Relaxed surfaces of TaPt3 (Pmmn)

Miller indices refer to the conventional cell with roughly a = 5.6 Å, b = 13.8 Å, c = 4.9 Å. A slab's termination, or an adsorbate's site, needn't be the most stable one. Unless it was free, the lattice is the bulk crystal's, which may come from another functional.

A (010) slab (18 Pt and 6 Ta atoms), relaxed in r2SCAN:
24
Lattice="4.8953 0 0 0 5.5635 0 0 0 26.3852" pbc="T T F"
Pt 3.271 4.173 7.429
Pt 0.748 2.814 7.468
Pt 0.748 5.531 7.468
Ta 3.241 1.391 7.65
Ta 4.841 4.173 9.648
Pt 4.786 1.391 9.783
Pt 2.418 2.795 9.781
Pt 2.418 5.55 9.781
Ta 3.258 1.391 12.043
Pt 3.254 4.173 12.036
Pt 0.809 2.796 12.055
Pt 0.809 5.55 12.055
Pt 4.086 0.014 14.33
Pt 1.642 1.391 14.349
Pt 4.086 2.768 14.33
Ta 1.637 4.173 14.342
Pt 2.478 0.013 16.604
Pt 2.478 2.768 16.604
Pt 0.109 4.173 16.602
Ta 0.054 1.391 16.737
Ta 1.654 4.173 18.735
Pt 4.147 0.032 18.917
Pt 4.147 2.75 18.917
Pt 1.624 1.391 18.956

A (001) slab (54 Pt and 18 Ta atoms), relaxed in r2SCAN:
72
Lattice="5.5635 0 0 0 13.7437 0 0 0 29.6852" pbc="T T F"
Pt 2.811 10.308 7.633
Pt 5.534 10.308 7.633
Pt 4.173 8.027 8.299
Pt 4.173 12.588 8.299
Ta 1.391 8.088 8.551
Ta 1.391 12.528 8.551
Pt 2.8 1.154 9.172
Pt 5.546 1.154 9.172
Pt 2.8 5.718 9.172
Pt 5.546 5.718 9.172
Pt 4.173 3.436 9.8
Ta 1.391 3.436 9.905
Ta 4.173 10.308 9.908
Pt 1.391 10.308 9.986
Pt 2.796 8.02 10.83
Pt 5.549 8.02 10.83
Pt 2.796 12.595 10.83
Pt 5.549 12.595 10.83
Ta 4.173 1.204 11.508
Ta 4.173 5.668 11.508
Pt 1.391 1.158 11.573
Pt 1.391 5.714 11.573
Pt 0.007 3.436 12.344
Pt 2.774 3.436 12.344
Pt 2.801 10.308 12.45
Pt 5.544 10.308 12.45
Ta 1.391 8.047 13.255
Pt 4.173 8.045 13.255
Ta 1.391 12.569 13.255
Pt 4.173 12.571 13.255
Pt 0.004 1.131 13.996
Pt 2.778 1.131 13.996
Pt 0.004 5.741 13.996
Pt 2.778 5.741 13.996
Ta 1.391 3.436 14.788
Pt 1.391 10.308 14.809
Pt 4.173 3.436 14.877
Ta 4.173 10.308 14.897
Pt 2.786 8.003 15.689
Pt 5.56 8.003 15.689
Pt 2.786 12.613 15.689
Pt 5.56 12.613 15.689
Pt 1.391 1.173 16.431
Ta 4.173 1.175 16.43
Pt 1.391 5.699 16.431
Ta 4.173 5.697 16.43
Pt 0.019 3.436 17.236
Pt 2.763 3.436 17.236
Pt 2.789 10.308 17.341
Pt 5.556 10.308 17.341
Pt 4.173 8.03 18.112
Pt 4.173 12.585 18.112
Ta 1.391 8.076 18.177
Ta 1.391 12.539 18.177
Pt 0.014 1.148 18.855
Pt 2.767 1.148 18.855
Pt 0.014 5.724 18.855
Pt 2.767 5.724 18.855
Pt 4.173 3.436 19.699
Ta 1.391 3.436 19.777
Ta 4.173 10.308 19.78
Pt 1.391 10.308 19.885
Pt 0.018 8.026 20.513
Pt 2.764 8.026 20.513
Pt 0.018 12.589 20.513
Pt 2.764 12.589 20.513
Ta 4.173 1.216 21.134
Ta 4.173 5.656 21.134
Pt 1.391 1.155 21.386
Pt 1.391 5.717 21.386
Pt 0.029 3.436 22.052
Pt 2.752 3.436 22.052

A (011) slab (54 Pt and 18 Ta atoms), relaxed in r2SCAN:
72
Lattice="5.5635 0 0 0 14.5895 0 0 0 27.9722" pbc="T T F"
Pt 0.041 11.695 7.71
Pt 2.74 11.695 7.71
Pt 2.815 4.005 8.249
Pt 5.53 4.005 8.249
Pt 4.173 6.472 8.19
Pt 2.803 8.812 8.21
Pt 5.543 8.812 8.21
Pt 4.173 1.589 8.258
Ta 1.391 1.771 8.36
Ta 1.391 6.45 8.442
Pt 1.391 13.85 8.569
Ta 4.173 13.438 9.088
Ta 1.391 10.673 9.75
Pt 4.173 10.671 9.731
Ta 4.173 8.022 10.442
Pt 0.024 0.734 10.515
Pt 2.758 0.734 10.515
Ta 4.173 3.148 10.462
Pt 1.391 3.195 10.538
Pt 1.391 8.082 10.485
Pt 2.796 5.613 10.588
Pt 5.55 5.613 10.588
Pt 0.019 12.637 11.255
Pt 2.763 12.637 11.255
Pt 2.79 9.962 12.079
Pt 5.555 9.962 12.079
Pt 0.005 2.401 12.821
Pt 2.777 2.401 12.821
Pt 2.803 7.261 12.841
Pt 5.542 7.261 12.841
Ta 1.391 14.531 12.824
Pt 4.173 4.837 12.883
Ta 1.391 4.853 12.898
Pt 4.173 14.501 12.897
Pt 1.391 11.852 13.604
Ta 4.173 11.861 13.598
Ta 1.391 9.105 14.375
Pt 4.173 9.115 14.369
Pt 1.391 1.54 15.089
Ta 4.173 1.524 15.074
Ta 4.173 6.435 15.148
Pt 1.391 6.465 15.075
Pt 0.021 13.705 15.131
Pt 2.761 13.705 15.131
Pt 2.787 3.976 15.151
Pt 5.559 3.976 15.151
Pt 0.008 11.004 15.894
Pt 2.773 11.004 15.894
Pt 2.801 8.329 16.718
Pt 5.545 8.329 16.718
Pt 0.014 0.764 17.384
Pt 2.768 0.764 17.384
Pt 4.173 3.182 17.434
Ta 1.391 3.228 17.51
Pt 2.806 5.643 17.457
Pt 5.539 5.643 17.457
Ta 1.391 12.944 17.53
Pt 4.173 12.884 17.487
Pt 1.391 10.295 18.241
Ta 4.173 10.293 18.222
Ta 1.391 7.529 18.884
Pt 4.173 7.116 19.404
Ta 4.173 14.517 19.531
Ta 4.173 4.606 19.612
Pt 0.033 2.372 19.723
Pt 2.748 2.372 19.723
Pt 1.391 4.788 19.714
Pt 0.021 12.154 19.762
Pt 2.761 12.154 19.762
Pt 1.391 14.494 19.783
Pt 2.823 9.271 20.262
Pt 5.522 9.271 20.262

A (021) slab (54 Pt and 18 Ta atoms), relaxed in r2SCAN:
72
Lattice="5.5635 0 0 0 16.8744 0 0 0 26.8573" pbc="T T F"
Pt 0.004 9.733 7.742
Pt 2.778 9.733 7.742
Pt 2.793 15.49 7.695
Pt 5.553 15.49 7.695
Pt 1.391 0.948 8.115
Ta 4.173 0.881 8.37
Pt 0.047 3.213 8.771
Pt 2.735 3.213 8.771
Pt 4.173 7.872 9.105
Pt 1.391 11.588 9.139
Pt 4.173 13.652 9.219
Pt 1.391 5.694 9.273
Ta 1.391 8.315 9.444
Ta 4.173 5.379 9.54
Ta 4.173 11.05 9.511
Ta 1.391 14.119 9.508
Pt 2.791 16.37 10.245
Pt 5.554 16.37 10.245
Ta 1.391 1.856 10.746
Pt 4.173 1.905 10.789
Pt 0.001 6.945 11.397
Pt 2.78 6.945 11.397
Pt 0.013 9.712 11.372
Pt 2.768 9.712 11.372
Pt 0.012 12.549 11.385
Pt 2.77 12.549 11.385
Pt 0.01 4.172 11.499
Pt 2.772 4.172 11.499
Ta 4.173 14.83 12.065
Pt 1.391 14.885 12.142
Pt 2.786 0.416 12.799
Pt 5.559 0.416 12.799
Pt 1.391 2.787 13.421
Pt 4.173 5.564 13.424
Pt 1.391 8.303 13.433
Ta 4.173 8.357 13.379
Ta 1.391 11.137 13.367
Pt 4.173 11.08 13.436
Ta 4.173 2.73 13.49
Ta 1.391 5.51 13.478
Pt 0.004 13.451 14.058
Pt 2.777 13.451 14.058
Pt 4.173 15.856 14.715
Ta 1.391 15.911 14.792
Pt 2.792 9.694 15.359
Pt 5.553 9.694 15.359
Pt 2.794 1.318 15.472
Pt 5.551 1.318 15.472
Pt 2.795 4.155 15.485
Pt 5.55 4.155 15.485
Pt 2.783 6.921 15.46
Pt 5.562 6.921 15.46
Pt 1.391 11.962 16.068
Ta 4.173 12.011 16.111
Pt 0.01 14.372 16.612
Pt 2.772 14.372 16.612
Ta 1.391 2.817 17.347
Ta 1.391 8.488 17.318
Ta 4.173 16.622 17.349
Ta 4.173 5.552 17.413
Pt 1.391 0.215 17.638
Pt 4.173 8.173 17.584
Pt 4.173 2.279 17.718
Pt 1.391 5.995 17.752
Pt 2.828 10.654 18.086
Pt 5.517 10.654 18.086
Ta 1.391 12.986 18.487
Pt 4.173 12.919 18.743
Pt 2.786 4.134 19.115
Pt 5.56 4.134 19.115
Pt 0.011 15.251 19.162
Pt 2.771 15.251 19.162
